Relaxed structures from a DFT study of an adlayer of CHC on Si-terminated TiSi(210) (axes b < c < a)

They can include metastable forms and reference structures, such as a clean host or a free molecule. Learned potentials proposed many of the starting structures, and made any amorphous part.

A slab (C2HSi32Ti32), relaxed in rev-vdW-DF2 with the first 36 atoms held:
67
Lattice="10.9641 0 0 -4.5495 8.8918 0 0 0 27.5" pbc="T T F"
Si -0.157 1.901 6
Si 4.657 3.206 6
Si -2.432 6.347 6
Si 2.382 7.652 6
Ti 2.087 3.151 6.142
Ti 6.984 4.295 6.142
Ti -0.188 7.597 6.142
Ti 4.709 8.741 6.142
Ti 1.447 0.019 6.636
Ti 6.344 1.162 6.636
Ti -0.828 4.465 6.636
Ti 4.069 5.608 6.636
Si 3.774 1.107 6.778
Si 8.588 2.413 6.778
Si 1.499 5.553 6.778
Si 6.313 6.859 6.778
Si 8.401 0.67 8.426
Si 2.251 1.975 8.426
Si 6.126 5.116 8.426
Si -0.024 6.421 8.426
Ti -0.319 1.92 8.568
Ti 4.578 3.064 8.568
Ti -2.594 6.366 8.568
Ti 2.303 7.51 8.568
Ti 7.73 3.234 9.062
Ti 1.663 4.377 9.062
Ti 5.455 7.68 9.062
Ti -0.612 8.823 9.062
Si 6.182 1.181 9.204
Si -0.907 4.322 9.204
Si 3.907 5.627 9.204
Si -3.182 8.768 9.204
Si -0.155 0.744 10.852
Si 3.72 3.885 10.852
Si -2.43 5.19 10.852
Si 1.445 8.331 10.852
Ti 8.229 0.697 11.035
Ti 2.168 1.821 11.041
Ti -0.099 6.265 11.032
Ti 5.956 5.153 11.078
Ti 5.306 1.981 11.491
Ti -0.748 3.132 11.506
Ti 3.046 6.448 11.508
Ti -3.031 7.591 11.513
Si 7.614 3.128 11.618
Si 1.515 4.345 11.62
Si 5.343 7.593 11.641
Si -0.765 8.784 11.617
Ti -0.261 0.677 13.346
Ti 3.554 3.918 13.361
Si 6.118 3.911 13.441
Ti -2.498 5.064 13.389
Ti 1.308 8.372 13.352
Si 1.302 2.726 13.527
Si -0.959 7.187 13.462
Si 3.877 8.379 13.516
Ti 2.952 0.839 13.763
Ti 7.862 1.92 13.78
Ti 0.651 5.275 13.755
Ti 5.564 6.341 13.801
Si 5.238 1.843 14.2
Si -0.924 3.175 14.192
Si 2.928 6.296 14.187
Si -3.215 7.787 14.288
C 7.423 6.163 14.949
C 6.808 4.945 15.039
H 6.65 4.338 15.937

A slab (C2HSi32Ti32), relaxed in rev-vdW-DF2 with the first 36 atoms held:
67
Lattice="10.9641 0 0 -4.5495 8.8918 0 0 0 27.5" pbc="T T F"
Si -0.157 1.901 6
Si 4.657 3.206 6
Si -2.432 6.347 6
Si 2.382 7.652 6
Ti 2.087 3.151 6.142
Ti 6.984 4.295 6.142
Ti -0.188 7.597 6.142
Ti 4.709 8.741 6.142
Ti 1.447 0.019 6.636
Ti 6.344 1.162 6.636
Ti -0.828 4.465 6.636
Ti 4.069 5.608 6.636
Si 3.774 1.107 6.778
Si 8.588 2.413 6.778
Si 1.499 5.553 6.778
Si 6.313 6.859 6.778
Si 8.401 0.67 8.426
Si 2.251 1.975 8.426
Si 6.126 5.116 8.426
Si -0.024 6.421 8.426
Ti -0.319 1.92 8.568
Ti 4.578 3.064 8.568
Ti -2.594 6.366 8.568
Ti 2.303 7.51 8.568
Ti 7.73 3.234 9.062
Ti 1.663 4.377 9.062
Ti 5.455 7.68 9.062
Ti -0.612 8.823 9.062
Si 6.182 1.181 9.204
Si -0.907 4.322 9.204
Si 3.907 5.627 9.204
Si -3.182 8.768 9.204
Si -0.155 0.744 10.852
Si 3.72 3.885 10.852
Si -2.43 5.19 10.852
Si 1.445 8.331 10.852
Ti 8.225 0.694 11.024
Ti 2.176 1.819 11.043
Ti 5.959 5.147 11.037
Ti -0.095 6.265 11.027
Ti 5.316 2.001 11.488
Ti -0.75 3.138 11.514
Ti 3.047 6.441 11.5
Ti -3.026 7.588 11.512
Si 1.514 4.335 11.621
Si 5.343 7.582 11.612
Si -0.762 8.794 11.624
Si 7.626 3.127 11.666
Ti 3.588 4.014 13.344
Ti -0.185 0.617 13.356
Ti -2.437 5.084 13.358
Ti 1.272 8.431 13.395
Si 3.915 8.373 13.448
Si 1.351 2.712 13.549
Si 6.232 4.069 13.508
Si -0.959 7.136 13.462
Ti 3.033 0.788 13.833
Ti 0.684 5.26 13.768
Ti 5.585 6.429 13.798
Ti 7.766 1.87 13.912
Si 5.113 2.109 14.067
Si -0.914 3.16 14.188
Si 2.955 6.333 14.188
Si -3.169 7.628 14.204
C 6.377 0.976 15.048
C 5.052 0.542 15.216
H 4.536 0.31 16.16

A slab (C2HSi32Ti32), relaxed in rev-vdW-DF2 with the first 36 atoms held:
67
Lattice="10.9641 0 0 -4.5495 8.8918 0 0 0 27.5" pbc="T T F"
Si -0.157 1.901 6
Si 4.657 3.206 6
Si -2.432 6.347 6
Si 2.382 7.652 6
Ti 2.087 3.151 6.142
Ti 6.984 4.295 6.142
Ti -0.188 7.597 6.142
Ti 4.709 8.741 6.142
Ti 1.447 0.019 6.636
Ti 6.344 1.162 6.636
Ti -0.828 4.465 6.636
Ti 4.069 5.608 6.636
Si 3.774 1.107 6.778
Si 8.588 2.413 6.778
Si 1.499 5.553 6.778
Si 6.313 6.859 6.778
Si 8.401 0.67 8.426
Si 2.251 1.975 8.426
Si 6.126 5.116 8.426
Si -0.024 6.421 8.426
Ti -0.319 1.92 8.568
Ti 4.578 3.064 8.568
Ti -2.594 6.366 8.568
Ti 2.303 7.51 8.568
Ti 7.73 3.234 9.062
Ti 1.663 4.377 9.062
Ti 5.455 7.68 9.062
Ti -0.612 8.823 9.062
Si 6.182 1.181 9.204
Si -0.907 4.322 9.204
Si 3.907 5.627 9.204
Si -3.182 8.768 9.204
Si -0.155 0.744 10.852
Si 3.72 3.885 10.852
Si -2.43 5.19 10.852
Si 1.445 8.331 10.852
Ti 8.232 0.686 11.029
Ti 2.17 1.822 11.032
Ti -0.099 6.267 11.045
Ti 5.942 5.126 11.088
Ti 5.317 2 11.495
Ti -0.737 3.146 11.511
Ti 3.044 6.449 11.5
Ti -3.03 7.59 11.511
Si 7.632 3.124 11.603
Si 1.531 4.351 11.632
Si 5.349 7.579 11.63
Si -0.76 8.79 11.614
Ti 1.305 8.373 13.345
Ti -0.2 0.644 13.353
Ti 3.631 3.94 13.422
Ti -2.461 5.064 13.351
Si 1.31 2.733 13.509
Si 6.234 3.918 13.532
Si -0.979 7.182 13.514
Si 3.914 8.42 13.456
Ti 0.582 5.244 13.749
Ti 2.934 0.816 13.753
Ti 7.855 1.919 13.757
Ti 5.586 6.343 13.811
Si 5.244 1.818 14.147
Si -0.942 3.159 14.2
Si 2.78 6.438 14.231
Si -3.21 7.644 14.189
C 3.988 5.438 15.035
C 5.069 4.625 15.123
H 5.475 4.133 16.012

A slab (C2HSi32Ti32), relaxed in rev-vdW-DF2 with the first 36 atoms held:
67
Lattice="10.9641 0 0 -4.5495 8.8918 0 0 0 27.5" pbc="T T F"
Si -0.157 1.901 6
Si 4.657 3.206 6
Si -2.432 6.347 6
Si 2.382 7.652 6
Ti 2.087 3.151 6.142
Ti 6.984 4.295 6.142
Ti -0.188 7.597 6.142
Ti 4.709 8.741 6.142
Ti 1.447 0.019 6.636
Ti 6.344 1.162 6.636
Ti -0.828 4.465 6.636
Ti 4.069 5.608 6.636
Si 3.774 1.107 6.778
Si 8.588 2.413 6.778
Si 1.499 5.553 6.778
Si 6.313 6.859 6.778
Si 8.401 0.67 8.426
Si 2.251 1.975 8.426
Si 6.126 5.116 8.426
Si -0.024 6.421 8.426
Ti -0.319 1.92 8.568
Ti 4.578 3.064 8.568
Ti -2.594 6.366 8.568
Ti 2.303 7.51 8.568
Ti 7.73 3.234 9.062
Ti 1.663 4.377 9.062
Ti 5.455 7.68 9.062
Ti -0.612 8.823 9.062
Si 6.182 1.181 9.204
Si -0.907 4.322 9.204
Si 3.907 5.627 9.204
Si -3.182 8.768 9.204
Si -0.155 0.744 10.852
Si 3.72 3.885 10.852
Si -2.43 5.19 10.852
Si 1.445 8.331 10.852
Ti 8.229 0.708 11.032
Ti 2.18 1.818 11.028
Ti 5.946 5.148 11.032
Ti -0.101 6.269 11.033
Ti 5.311 1.989 11.501
Ti -0.753 3.147 11.518
Ti 3.052 6.458 11.478
Ti -3.028 7.577 11.515
Si 7.609 3.137 11.61
Si 1.514 4.353 11.64
Si 5.351 7.58 11.643
Si -0.766 8.775 11.62
Ti 1.295 8.466 13.342
Ti -0.173 0.631 13.361
Si 6.18 3.92 13.445
Ti 3.547 3.993 13.404
Ti -2.47 5.049 13.357
Si 1.305 2.674 13.457
Si -0.942 7.146 13.548
Si 3.951 8.516 13.476
Ti 2.938 0.796 13.763
Ti 7.843 1.975 13.794
Ti 5.456 6.306 13.837
Ti 0.782 5.204 13.923
Si 2.852 6.574 14.037
Si 5.21 1.889 14.192
Si -0.91 3.159 14.212
Si -3.227 7.581 14.179
C 2.462 4.994 15.06
C 3.834 5.321 15.18
H 4.386 5.407 16.133

A slab (C2HSi32Ti32), relaxed in rev-vdW-DF2 with the first 36 atoms held:
67
Lattice="10.9641 0 0 -4.5495 8.8918 0 0 0 27.5" pbc="T T F"
Si -0.157 1.901 6
Si 4.657 3.206 6
Si -2.432 6.347 6
Si 2.382 7.652 6
Ti 2.087 3.151 6.142
Ti 6.984 4.295 6.142
Ti -0.188 7.597 6.142
Ti 4.709 8.741 6.142
Ti 1.447 0.019 6.636
Ti 6.344 1.162 6.636
Ti -0.828 4.465 6.636
Ti 4.069 5.608 6.636
Si 3.774 1.107 6.778
Si 8.588 2.413 6.778
Si 1.499 5.553 6.778
Si 6.313 6.859 6.778
Si 8.401 0.67 8.426
Si 2.251 1.975 8.426
Si 6.126 5.116 8.426
Si -0.024 6.421 8.426
Ti -0.319 1.92 8.568
Ti 4.578 3.064 8.568
Ti -2.594 6.366 8.568
Ti 2.303 7.51 8.568
Ti 7.73 3.234 9.062
Ti 1.663 4.377 9.062
Ti 5.455 7.68 9.062
Ti -0.612 8.823 9.062
Si 6.182 1.181 9.204
Si -0.907 4.322 9.204
Si 3.907 5.627 9.204
Si -3.182 8.768 9.204
Si -0.155 0.744 10.852
Si 3.72 3.885 10.852
Si -2.43 5.19 10.852
Si 1.445 8.331 10.852
Ti 8.24 0.663 11.04
Ti 2.176 1.817 11.043
Ti 5.956 5.131 11.029
Ti -0.103 6.269 11.034
Ti -0.736 3.138 11.505
Ti 3.044 6.45 11.497
Ti -3.018 7.589 11.5
Ti 5.305 2.008 11.572
Si 7.655 3.102 11.572
Si 1.516 4.348 11.613
Si -0.754 8.789 11.634
Si 5.365 7.549 11.678
Ti -2.462 5.06 13.341
Ti -0.206 0.633 13.355
Ti 3.569 3.909 13.368
Si 6.261 3.894 13.36
Ti 1.291 8.383 13.372
Si 1.302 2.712 13.514
Si -0.981 7.17 13.528
Si 3.911 8.339 13.541
Ti 7.908 1.899 13.732
Ti 2.925 0.808 13.775
Ti 0.64 5.261 13.753
Ti 5.515 6.204 13.92
Si -0.924 3.169 14.191
Si 2.868 6.315 14.153
Si -3.236 7.604 14.179
Si 5.312 1.832 14.325
C 5.002 4.54 14.922
C 4.564 3.294 15.363
H 4.054 3.126 16.318

A slab (C4H2Si32Ti32), relaxed in rev-vdW-DF2 with the first 36 atoms held:
70
Lattice="10.9641 0 0 -4.5495 8.8918 0 0 0 27.5" pbc="T T F"
Si -0.157 1.901 6
Si 4.657 3.206 6
Si -2.432 6.347 6
Si 2.382 7.652 6
Ti 2.087 3.151 6.142
Ti 6.984 4.295 6.142
Ti -0.188 7.597 6.142
Ti 4.709 8.741 6.142
Ti 1.447 0.019 6.636
Ti 6.344 1.162 6.636
Ti -0.828 4.465 6.636
Ti 4.069 5.608 6.636
Si 3.774 1.107 6.778
Si 8.588 2.413 6.778
Si 1.499 5.553 6.778
Si 6.313 6.859 6.778
Si 8.401 0.67 8.426
Si 2.251 1.975 8.426
Si 6.126 5.116 8.426
Si -0.024 6.421 8.426
Ti -0.319 1.92 8.568
Ti 4.578 3.064 8.568
Ti -2.594 6.366 8.568
Ti 2.303 7.51 8.568
Ti 7.73 3.234 9.062
Ti 1.663 4.377 9.062
Ti 5.455 7.68 9.062
Ti -0.612 8.823 9.062
Si 6.182 1.181 9.204
Si -0.907 4.322 9.204
Si 3.907 5.627 9.204
Si -3.182 8.768 9.204
Si -0.155 0.744 10.852
Si 3.72 3.885 10.852
Si -2.43 5.19 10.852
Si 1.445 8.331 10.852
Ti 2.17 1.823 11.031
Ti -0.105 6.269 11.031
Ti 8.233 0.701 11.074
Ti 5.959 5.146 11.074
Ti 5.308 1.984 11.49
Ti -0.754 3.137 11.506
Ti 3.033 6.431 11.49
Ti -3.029 7.583 11.506
Si 7.614 3.134 11.633
Si 1.505 4.343 11.612
Si 5.339 7.58 11.632
Si -0.77 8.789 11.612
Ti -0.268 0.675 13.378
Ti 3.556 3.929 13.355
Si 6.106 3.924 13.447
Ti -2.542 5.121 13.377
Ti 1.281 8.375 13.355
Si 3.831 8.37 13.446
Si 1.313 2.749 13.458
Si -0.962 7.195 13.458
Ti 2.943 0.851 13.755
Ti 7.829 1.893 13.808
Ti 0.668 5.297 13.755
Ti 5.554 6.34 13.807
Si 5.21 1.859 14.2
Si 2.935 6.305 14.2
Si -0.923 3.347 14.282
Si -3.198 7.793 14.283
C 9.076 0.521 15.047
C 9.679 1.746 14.966
C 6.803 4.965 15.045
C 7.402 6.191 14.964
H 6.659 4.344 15.937
H 4.383 8.79 15.938

A slab (C4H2Si32Ti32), relaxed in rev-vdW-DF2 with the first 36 atoms held:
70
Lattice="10.9641 0 0 -4.5495 8.8918 0 0 0 27.5" pbc="T T F"
Si -0.157 1.901 6
Si 4.657 3.206 6
Si -2.432 6.347 6
Si 2.382 7.652 6
Ti 2.087 3.151 6.142
Ti 6.984 4.295 6.142
Ti -0.188 7.597 6.142
Ti 4.709 8.741 6.142
Ti 1.447 0.019 6.636
Ti 6.344 1.162 6.636
Ti -0.828 4.465 6.636
Ti 4.069 5.608 6.636
Si 3.774 1.107 6.778
Si 8.588 2.413 6.778
Si 1.499 5.553 6.778
Si 6.313 6.859 6.778
Si 8.401 0.67 8.426
Si 2.251 1.975 8.426
Si 6.126 5.116 8.426
Si -0.024 6.421 8.426
Ti -0.319 1.92 8.568
Ti 4.578 3.064 8.568
Ti -2.594 6.366 8.568
Ti 2.303 7.51 8.568
Ti 7.73 3.234 9.062
Ti 1.663 4.377 9.062
Ti 5.455 7.68 9.062
Ti -0.612 8.823 9.062
Si 6.182 1.181 9.204
Si -0.907 4.322 9.204
Si 3.907 5.627 9.204
Si -3.182 8.768 9.204
Si -0.155 0.744 10.852
Si 3.72 3.885 10.852
Si -2.43 5.19 10.852
Si 1.445 8.331 10.852
Ti 8.231 0.701 11.024
Ti 2.162 1.827 11.034
Ti 5.955 5.147 11.083
Ti -0.091 6.261 11.065
Ti 5.299 1.992 11.49
Ti -0.743 3.13 11.503
Ti 3.044 6.44 11.519
Ti -3.046 7.593 11.502
Si 7.613 3.125 11.614
Si 1.522 4.337 11.632
Si 5.331 7.588 11.636
Si -0.776 8.802 11.604
Ti -0.259 0.674 13.341
Ti 3.567 3.862 13.349
Ti -2.513 5.034 13.394
Si -1.005 7.154 13.362
Ti 1.301 8.377 13.389
Si 1.306 2.703 13.517
Si 6.118 3.924 13.454
Si 3.898 8.385 13.457
Ti 2.977 0.831 13.781
Ti 7.864 1.914 13.767
Ti 0.621 5.265 13.782
Ti 5.589 6.359 13.818
Si 5.246 1.868 14.206
Si -0.927 3.144 14.201
Si 3.025 6.22 14.277
Si -3.214 7.794 14.29
C 7.433 6.159 14.941
C 1.5 6.879 14.939
C 0.147 7.101 15.007
C 6.805 4.945 15.054
H -0.444 7.325 15.903
H 6.666 4.343 15.958

A slab (C4H2Si32Ti32), relaxed in rev-vdW-DF2 with the first 36 atoms held:
70
Lattice="10.9641 0 0 -4.5495 8.8918 0 0 0 27.5" pbc="T T F"
Si -0.157 1.901 6
Si 4.657 3.206 6
Si -2.432 6.347 6
Si 2.382 7.652 6
Ti 2.087 3.151 6.142
Ti 6.984 4.295 6.142
Ti -0.188 7.597 6.142
Ti 4.709 8.741 6.142
Ti 1.447 0.019 6.636
Ti 6.344 1.162 6.636
Ti -0.828 4.465 6.636
Ti 4.069 5.608 6.636
Si 3.774 1.107 6.778
Si 8.588 2.413 6.778
Si 1.499 5.553 6.778
Si 6.313 6.859 6.778
Si 8.401 0.67 8.426
Si 2.251 1.975 8.426
Si 6.126 5.116 8.426
Si -0.024 6.421 8.426
Ti -0.319 1.92 8.568
Ti 4.578 3.064 8.568
Ti -2.594 6.366 8.568
Ti 2.303 7.51 8.568
Ti 7.73 3.234 9.062
Ti 1.663 4.377 9.062
Ti 5.455 7.68 9.062
Ti -0.612 8.823 9.062
Si 6.182 1.181 9.204
Si -0.907 4.322 9.204
Si 3.907 5.627 9.204
Si -3.182 8.768 9.204
Si -0.155 0.744 10.852
Si 3.72 3.885 10.852
Si -2.43 5.19 10.852
Si 1.445 8.331 10.852
Ti 8.226 0.665 11.034
Ti 2.179 1.818 11.035
Ti 5.958 5.139 11.007
Ti -0.089 6.261 11.017
Ti -0.74 3.129 11.512
Ti 3.036 6.442 11.488
Ti -3.014 7.597 11.504
Ti 5.305 2.029 11.604
Si 7.651 3.091 11.607
Si 1.508 4.33 11.611
Si 5.355 7.556 11.625
Si -0.751 8.802 11.64
Si 6.262 4.019 13.326
Ti -0.183 0.597 13.357
Ti 3.52 3.997 13.366
Ti -2.439 5.051 13.352
Si -0.977 7.091 13.419
Ti 1.28 8.388 13.401
Si 1.324 2.664 13.539
Si 3.929 8.339 13.451
Ti 7.737 1.846 13.825
Ti 0.669 5.221 13.763
Ti 3.1 0.718 13.919
Ti 5.547 6.332 13.851
Si -0.951 3.112 14.18
Si 2.899 6.341 14.169
Si -3.175 7.587 14.197
Si 5.144 2.236 14.447
C 4.78 0.473 15.005
C 4.921 4.829 14.962
C 6.182 0.798 15.169
C 4.498 3.633 15.492
H 6.714 0.714 16.134
H 3.907 3.508 16.405

A slab (C4H2Si32Ti32), relaxed in rev-vdW-DF2 with the first 36 atoms held:
70
Lattice="10.9641 0 0 -4.5495 8.8918 0 0 0 27.5" pbc="T T F"
Si -0.157 1.901 6
Si 4.657 3.206 6
Si -2.432 6.347 6
Si 2.382 7.652 6
Ti 2.087 3.151 6.142
Ti 6.984 4.295 6.142
Ti -0.188 7.597 6.142
Ti 4.709 8.741 6.142
Ti 1.447 0.019 6.636
Ti 6.344 1.162 6.636
Ti -0.828 4.465 6.636
Ti 4.069 5.608 6.636
Si 3.774 1.107 6.778
Si 8.588 2.413 6.778
Si 1.499 5.553 6.778
Si 6.313 6.859 6.778
Si 8.401 0.67 8.426
Si 2.251 1.975 8.426
Si 6.126 5.116 8.426
Si -0.024 6.421 8.426
Ti -0.319 1.92 8.568
Ti 4.578 3.064 8.568
Ti -2.594 6.366 8.568
Ti 2.303 7.51 8.568
Ti 7.73 3.234 9.062
Ti 1.663 4.377 9.062
Ti 5.455 7.68 9.062
Ti -0.612 8.823 9.062
Si 6.182 1.181 9.204
Si -0.907 4.322 9.204
Si 3.907 5.627 9.204
Si -3.182 8.768 9.204
Si -0.155 0.744 10.852
Si 3.72 3.885 10.852
Si -2.43 5.19 10.852
Si 1.445 8.331 10.852
Ti 8.23 0.705 11.037
Ti 2.172 1.824 11.022
Ti -0.099 6.272 11.02
Ti 5.946 5.158 11.076
Ti 5.299 1.975 11.486
Ti -0.75 3.138 11.512
Ti 3.054 6.46 11.484
Ti -3.028 7.586 11.519
Si 7.607 3.13 11.611
Si 1.51 4.356 11.625
Si -0.776 8.779 11.61
Si 5.35 7.588 11.672
Ti -0.227 0.693 13.345
Ti 1.298 8.485 13.342
Si 6.105 3.918 13.393
Ti 3.506 3.987 13.402
Ti -2.478 5.061 13.389
Si 1.303 2.684 13.462
Si -0.921 7.184 13.479
Si 3.93 8.525 13.501
Ti 2.952 0.825 13.758
Ti 7.849 1.996 13.808
Ti 0.75 5.225 13.876
Ti 5.445 6.276 13.881
Si 2.823 6.581 14.066
Si 5.213 1.897 14.212
Si -0.899 3.165 14.214
Si -3.204 7.768 14.282
C 7.39 6.153 14.922
C 6.847 4.897 14.99
C 2.374 4.992 15.049
C 3.743 5.285 15.212
H 6.66 4.314 15.901
H 4.279 5.302 16.173

A slab (C6H3Si32Ti32), relaxed in rev-vdW-DF2 with the first 36 atoms held:
73
Lattice="10.9641 0 0 -4.5495 8.8918 0 0 0 27.5" pbc="T T F"
Si -0.157 1.901 6
Si 4.657 3.206 6
Si -2.432 6.347 6
Si 2.382 7.652 6
Ti 2.087 3.151 6.142
Ti 6.984 4.295 6.142
Ti -0.188 7.597 6.142
Ti 4.709 8.741 6.142
Ti 1.447 0.019 6.636
Ti 6.344 1.162 6.636
Ti -0.828 4.465 6.636
Ti 4.069 5.608 6.636
Si 3.774 1.107 6.778
Si 8.588 2.413 6.778
Si 1.499 5.553 6.778
Si 6.313 6.859 6.778
Si 8.401 0.67 8.426
Si 2.251 1.975 8.426
Si 6.126 5.116 8.426
Si -0.024 6.421 8.426
Ti -0.319 1.92 8.568
Ti 4.578 3.064 8.568
Ti -2.594 6.366 8.568
Ti 2.303 7.51 8.568
Ti 7.73 3.234 9.062
Ti 1.663 4.377 9.062
Ti 5.455 7.68 9.062
Ti -0.612 8.823 9.062
Si 6.182 1.181 9.204
Si -0.907 4.322 9.204
Si 3.907 5.627 9.204
Si -3.182 8.768 9.204
Si -0.155 0.744 10.852
Si 3.72 3.885 10.852
Si -2.43 5.19 10.852
Si 1.445 8.331 10.852
Ti 2.167 1.825 11.022
Ti 8.235 0.704 11.057
Ti 5.96 5.135 11.077
Ti -0.094 6.264 11.068
Ti 5.301 1.994 11.489
Ti -0.75 3.133 11.506
Ti 3.032 6.425 11.503
Ti -3.04 7.585 11.493
Si 7.61 3.13 11.627
Si 1.511 4.334 11.628
Si 5.338 7.569 11.619
Si -0.778 8.8 11.603
Ti 3.572 3.865 13.346
Ti -0.257 0.663 13.374
Ti -2.55 5.084 13.38
Si -0.997 7.155 13.37
Ti 1.277 8.379 13.394
Si 3.861 8.359 13.372
Si 1.32 2.714 13.454
Si 6.114 3.928 13.454
Ti 2.973 0.836 13.774
Ti 7.829 1.871 13.788
Ti 0.641 5.276 13.795
Ti 5.587 6.351 13.82
Si 5.222 1.877 14.215
Si -0.932 3.28 14.281
Si 3.036 6.215 14.285
Si -3.188 7.787 14.283
C 1.509 6.894 14.934
C 9.037 0.455 15.024
C 9.644 1.682 14.966
C 7.417 6.179 14.963
C 0.149 7.09 15.018
C 6.806 4.956 15.06
H -0.431 7.324 15.919
H 4.339 8.715 15.908
H 6.677 4.336 15.955

A slab (C6H3Si32Ti32), relaxed in rev-vdW-DF2 with the first 36 atoms held:
73
Lattice="10.9641 0 0 -4.5495 8.8918 0 0 0 27.5" pbc="T T F"
Si -0.157 1.901 6
Si 4.657 3.206 6
Si -2.432 6.347 6
Si 2.382 7.652 6
Ti 2.087 3.151 6.142
Ti 6.984 4.295 6.142
Ti -0.188 7.597 6.142
Ti 4.709 8.741 6.142
Ti 1.447 0.019 6.636
Ti 6.344 1.162 6.636
Ti -0.828 4.465 6.636
Ti 4.069 5.608 6.636
Si 3.774 1.107 6.778
Si 8.588 2.413 6.778
Si 1.499 5.553 6.778
Si 6.313 6.859 6.778
Si 8.401 0.67 8.426
Si 2.251 1.975 8.426
Si 6.126 5.116 8.426
Si -0.024 6.421 8.426
Ti -0.319 1.92 8.568
Ti 4.578 3.064 8.568
Ti -2.594 6.366 8.568
Ti 2.303 7.51 8.568
Ti 7.73 3.234 9.062
Ti 1.663 4.377 9.062
Ti 5.455 7.68 9.062
Ti -0.612 8.823 9.062
Si 6.182 1.181 9.204
Si -0.907 4.322 9.204
Si 3.907 5.627 9.204
Si -3.182 8.768 9.204
Si -0.155 0.744 10.852
Si 3.72 3.885 10.852
Si -2.43 5.19 10.852
Si 1.445 8.331 10.852
Ti 2.175 1.824 11.009
Ti -0.11 6.276 11.021
Ti 8.235 0.714 11.072
Ti 5.948 5.148 11.075
Ti 5.303 1.978 11.485
Ti -0.757 3.141 11.507
Ti 3.039 6.436 11.473
Ti -3.027 7.581 11.511
Si 7.604 3.139 11.626
Si 1.497 4.352 11.614
Si -0.78 8.784 11.606
Si 5.347 7.574 11.661
Ti -0.261 0.698 13.385
Si 1.302 2.701 13.393
Si 6.091 3.925 13.405
Ti 3.503 3.991 13.4
Ti -2.546 5.127 13.377
Ti 1.269 8.471 13.353
Si 3.871 8.495 13.417
Si -0.935 7.192 13.476
Ti 2.942 0.842 13.747
Ti 7.825 1.959 13.833
Ti 0.757 5.239 13.869
Ti 5.429 6.274 13.877
Si 2.823 6.566 14.051
Si 5.193 1.904 14.213
Si -0.917 3.36 14.291
Si -3.198 7.791 14.274
C 7.352 6.198 14.93
C 9.683 1.783 15.008
C 6.825 4.935 15.004
C 9.068 0.568 15.068
C 2.357 5.001 15.069
C 3.726 5.266 15.232
H 6.656 4.339 15.911
H 4.351 8.832 15.95
H 4.263 5.286 16.191

A slab (C6H3Si32Ti32), relaxed in rev-vdW-DF2 with the first 36 atoms held:
73
Lattice="10.9641 0 0 -4.5495 8.8918 0 0 0 27.5" pbc="T T F"
Si -0.157 1.901 6
Si 4.657 3.206 6
Si -2.432 6.347 6
Si 2.382 7.652 6
Ti 2.087 3.151 6.142
Ti 6.984 4.295 6.142
Ti -0.188 7.597 6.142
Ti 4.709 8.741 6.142
Ti 1.447 0.019 6.636
Ti 6.344 1.162 6.636
Ti -0.828 4.465 6.636
Ti 4.069 5.608 6.636
Si 3.774 1.107 6.778
Si 8.588 2.413 6.778
Si 1.499 5.553 6.778
Si 6.313 6.859 6.778
Si 8.401 0.67 8.426
Si 2.251 1.975 8.426
Si 6.126 5.116 8.426
Si -0.024 6.421 8.426
Ti -0.319 1.92 8.568
Ti 4.578 3.064 8.568
Ti -2.594 6.366 8.568
Ti 2.303 7.51 8.568
Ti 7.73 3.234 9.062
Ti 1.663 4.377 9.062
Ti 5.455 7.68 9.062
Ti -0.612 8.823 9.062
Si 6.182 1.181 9.204
Si -0.907 4.322 9.204
Si 3.907 5.627 9.204
Si -3.182 8.768 9.204
Si -0.155 0.744 10.852
Si 3.72 3.885 10.852
Si -2.43 5.19 10.852
Si 1.445 8.331 10.852
Ti 5.948 5.159 11.022
Ti -0.116 6.274 11.038
Ti 8.236 0.696 11.084
Ti 2.185 1.819 11.066
Ti 5.317 1.987 11.52
Ti -0.757 3.134 11.488
Ti 3.019 6.445 11.486
Ti -3.028 7.562 11.538
Si 7.629 3.135 11.629
Si 1.498 4.36 11.601
Si 5.33 7.577 11.636
Si -0.758 8.783 11.636
Si 6.122 3.922 13.344
Ti 1.321 8.336 13.345
Ti -0.255 0.641 13.388
Si 1.29 2.711 13.361
Ti 3.553 3.954 13.378
Ti -2.467 5.157 13.355
Si -0.903 7.183 13.503
Si 3.861 8.402 13.461
Ti 2.935 0.847 13.803
Ti 7.873 1.943 13.845
Ti 0.749 5.296 13.784
Ti 5.612 6.338 13.833
Si 2.988 6.355 14.23
Si -3.18 7.677 14.203
Si 5.323 1.779 14.316
Si -0.867 3.353 14.285
C 6.86 4.889 14.682
C 3.791 2.479 14.917
C 9.715 1.758 14.977
C 2.43 2.686 15.003
C 9.098 0.539 15.069
C 7.459 6.044 15.206
H 1.854 2.918 15.906
H 4.407 8.809 15.96
H 7.748 6.121 16.262
